Relaxed structures: Bi(0001) on SnO2(110) (rutile structure)

The metal film is strained to fit the substrate, and the learned potential PET-MAD placed it. DFT then relaxed the substrate's upper half and the film's two nearest planes, with the rest of the film rigid.

The substrate's slab alone (60 O and 30 Sn atoms), relaxed in r2SCAN+rVV10:
90
Lattice="-6.7118 -6.3949 0 6.7118 -9.5923 0 0 0 32.4" pbc="T T F"
O -3.357 -9.592 5.5
O 3.355 -9.592 5.5
O -3.357 -6.395 5.5
O 3.355 -6.395 5.5
O -3.357 -3.197 5.5
O 1.244 -14.389 6.657
O -1.244 -11.191 6.657
O 1.244 -11.191 6.657
Sn 3.356 -11.191 6.673
O -5.468 -7.994 6.657
Sn -3.356 -7.994 6.673
O -1.244 -7.994 6.657
O 1.244 -7.994 6.657
Sn 3.356 -7.994 6.673
O 5.467 -7.994 6.657
Sn -3.356 -4.796 6.673
O -1.244 -4.796 6.657
O 1.244 -4.796 6.657
Sn 3.356 -4.796 6.673
O -1.244 -1.599 6.657
Sn 0 -12.79 6.886
Sn 0 -9.592 6.886
Sn 0 -6.395 6.886
Sn 0 -3.198 6.886
Sn 0 0 6.886
O -3.355 -9.592 8.12
O 3.356 -9.592 8.12
O -3.355 -6.395 8.12
O 3.356 -6.395 8.12
O -3.355 -3.198 8.12
O 0 -12.79 8.879
O 0 -9.592 8.879
O 0 -6.395 8.879
O 0 -3.197 8.879
O 0 0 8.879
Sn 0 -14.389 10.178
O -2.052 -11.191 10.178
Sn 0 -11.191 10.178
O 2.052 -11.191 10.178
O 4.66 -11.191 10.178
Sn -3.356 -9.592 10.178
Sn 3.356 -9.592 10.178
O -4.66 -7.994 10.178
O -2.052 -7.994 10.178
Sn 0 -7.994 10.178
O 2.052 -7.994 10.178
O 4.66 -7.994 10.178
Sn -3.356 -6.395 10.178
Sn 3.356 -6.395 10.178
O -4.659 -4.796 10.178
O -2.052 -4.796 10.178
Sn 0 -4.796 10.178
O 2.052 -4.796 10.178
Sn -3.356 -3.197 10.178
Sn 0 -1.599 10.178
O 0 -12.79 11.476
O 0 -9.592 11.476
O 0 -6.395 11.476
O 0 -3.197 11.476
O 0 0 11.476
O -3.357 -9.592 12.235
O 3.355 -9.592 12.235
O -3.357 -6.395 12.235
O 3.355 -6.395 12.235
O -3.357 -3.198 12.235
Sn -0.001 -12.79 13.468
Sn -0.001 -9.592 13.468
Sn -0.001 -6.395 13.468
Sn -0.001 -3.197 13.468
Sn -0.001 0 13.468
O 1.243 -14.389 13.698
O -1.245 -11.191 13.697
O 1.243 -11.191 13.698
Sn 3.355 -11.191 13.682
O -5.469 -7.994 13.698
Sn -3.357 -7.994 13.682
O -1.246 -7.994 13.697
O 1.243 -7.994 13.698
Sn 3.355 -7.994 13.682
O 5.466 -7.994 13.697
Sn -3.357 -4.796 13.682
O -1.245 -4.796 13.697
O 1.243 -4.796 13.698
Sn 3.355 -4.796 13.682
O -1.246 -1.599 13.697
O -3.357 -9.592 14.854
O 3.355 -9.592 14.854
O -3.357 -6.395 14.854
O 3.355 -6.395 14.854
O -3.357 -3.197 14.854

The strained film alone (36 Bi atoms), relaxed in r2SCAN+rVV10:
36
Lattice="-6.7118 -6.3949 0 6.7118 -9.5923 0 0 0 32.4" pbc="T T F"
Bi 0.96 -10.646 17.06
Bi -3.515 -9.58 17.06
Bi 4.316 -7.448 17.06
Bi -0.159 -6.382 17.06
Bi -4.633 -5.317 17.06
Bi -1.277 -2.119 17.06
Bi 0.176 -13.131 18.663
Bi 3.532 -9.934 18.663
Bi -0.943 -8.868 18.663
Bi -5.417 -7.802 18.663
Bi 2.413 -5.67 18.663
Bi -2.061 -4.605 18.663
Bi 2.627 -12.446 21.138
Bi -1.847 -11.38 21.138
Bi 5.983 -9.249 21.138
Bi 1.509 -8.183 21.138
Bi -2.966 -7.117 21.138
Bi 0.39 -3.919 21.138
Bi 0.763 -10.67 22.751
Bi -3.712 -9.604 22.751
Bi 4.119 -7.472 22.751
Bi -0.356 -6.406 22.751
Bi -4.83 -5.341 22.751
Bi -1.474 -2.143 22.751
Bi 0.017 -13.156 25.149
Bi 3.373 -9.959 25.149
Bi -1.102 -8.893 25.149
Bi -5.576 -7.827 25.149
Bi 2.254 -5.696 25.149
Bi -2.22 -4.63 25.149
Bi 2.627 -12.446 26.762
Bi -1.847 -11.38 26.762
Bi 5.983 -9.249 26.762
Bi 1.509 -8.183 26.762
Bi -2.966 -7.117 26.762
Bi 0.39 -3.919 26.762
